Relaxed point defects in MnAlN2 (I-42d)

Each is one defect in a periodic cell, named by the atoms that it adds and removes. Nearby atoms may have rearranged, and its site needn't be the most stable one. Unless it was free, the lattice is the bulk crystal's, which may come from another functional.

One Al vacancy (Al19Mn20N40, net moment 2.1 μB), relaxed in r2SCAN:
79
Lattice="-4.5988 0 -8.6374 4.5988 -8.7778 0 -9.1976 -4.3889 0" pbc="T T T"
Al -6.915 -10.987 -8.636
Mn -9.188 -8.768 -8.634
Mn -4.606 -8.784 -8.634
Mn -0.002 -8.782 -8.611
Mn -9.182 -4.4 -8.628
N -5.833 -9.861 -7.586
N -7.946 -7.692 -7.563
N -3.375 -7.726 -7.594
N -5.83 -5.48 -7.564
N -10.418 -5.436 -7.595
N -7.968 -3.309 -7.593
N -7.988 -12.048 -7.496
N -1.217 -5.503 -7.541
N -3.384 -3.281 -7.54
N -5.823 -1.113 -7.499
Mn -4.599 -10.966 -6.484
Al -6.902 -8.789 -6.467
Mn -9.183 -6.578 -6.498
Mn -4.602 -6.595 -6.49
Mn -0.036 -6.6 -6.454
Al -6.892 -4.382 -6.477
Al -2.299 -4.391 -6.459
Mn -4.568 -2.175 -6.461
Al -2.289 -8.765 -6.436
Al -11.507 -4.395 -6.442
N -1.297 -7.499 -5.475
N -3.301 -1.274 -5.485
N -5.782 -12.111 -5.363
N -8.046 -9.864 -5.403
N -5.756 -7.748 -5.396
N -8.036 -5.422 -5.406
N -3.441 -5.428 -5.369
N -5.758 -3.302 -5.404
N -1.158 -3.349 -5.375
N -3.405 -9.827 -5.344
Mn -6.887 -10.989 -4.286
Mn -2.305 -10.958 -4.28
Al -4.598 -8.769 -4.323
Mn -6.896 -6.586 -4.309
Mn -2.323 -6.562 -4.322
Al -9.195 -4.393 -4.343
Al -4.602 -4.361 -4.334
Al 0.001 -4.413 -4.335
Mn -2.282 -2.215 -4.331
N -5.677 -9.892 -3.264
N -3.531 -7.646 -3.259
N -10.275 -5.503 -3.278
N -5.66 -5.466 -3.253
N -1.054 -5.538 -3.278
N -8.121 -3.27 -3.278
N -3.541 -3.242 -3.276
N -1.317 -10.022 -3.15
N -8.144 -7.694 -3.249
N 1.318 -7.572 -3.175
Al -4.604 -10.98 -2.154
Mn -6.915 -8.763 -2.163
Mn -2.305 -8.795 -2.168
Mn 2.299 -8.765 -2.187
Al 0.025 -6.583 -2.163
Mn -6.891 -4.399 -2.164
Mn -2.289 -4.385 -2.179
Al -0.003 -2.193 -2.153
Al -4.609 -6.571 -2.144
Al -4.607 -2.203 -2.148
N -5.75 -12.032 -1.096
N -3.46 -9.945 -1.075
N 1.129 -9.905 -1.091
N -5.759 -7.616 -1.082
N -1.112 -7.642 -1.095
N -8.062 -5.534 -1.084
N -3.467 -5.539 -1.05
N 1.16 -5.529 -1.08
N -1.142 -3.208 -1.064
N -5.73 -3.275 -1.042
Al -6.909 -6.568 -0.014
Al -2.285 -6.588 -0.018
Al 2.306 -6.595 -0.018
Mn -0.016 -4.379 0
Al -2.293 -2.179 -0.007
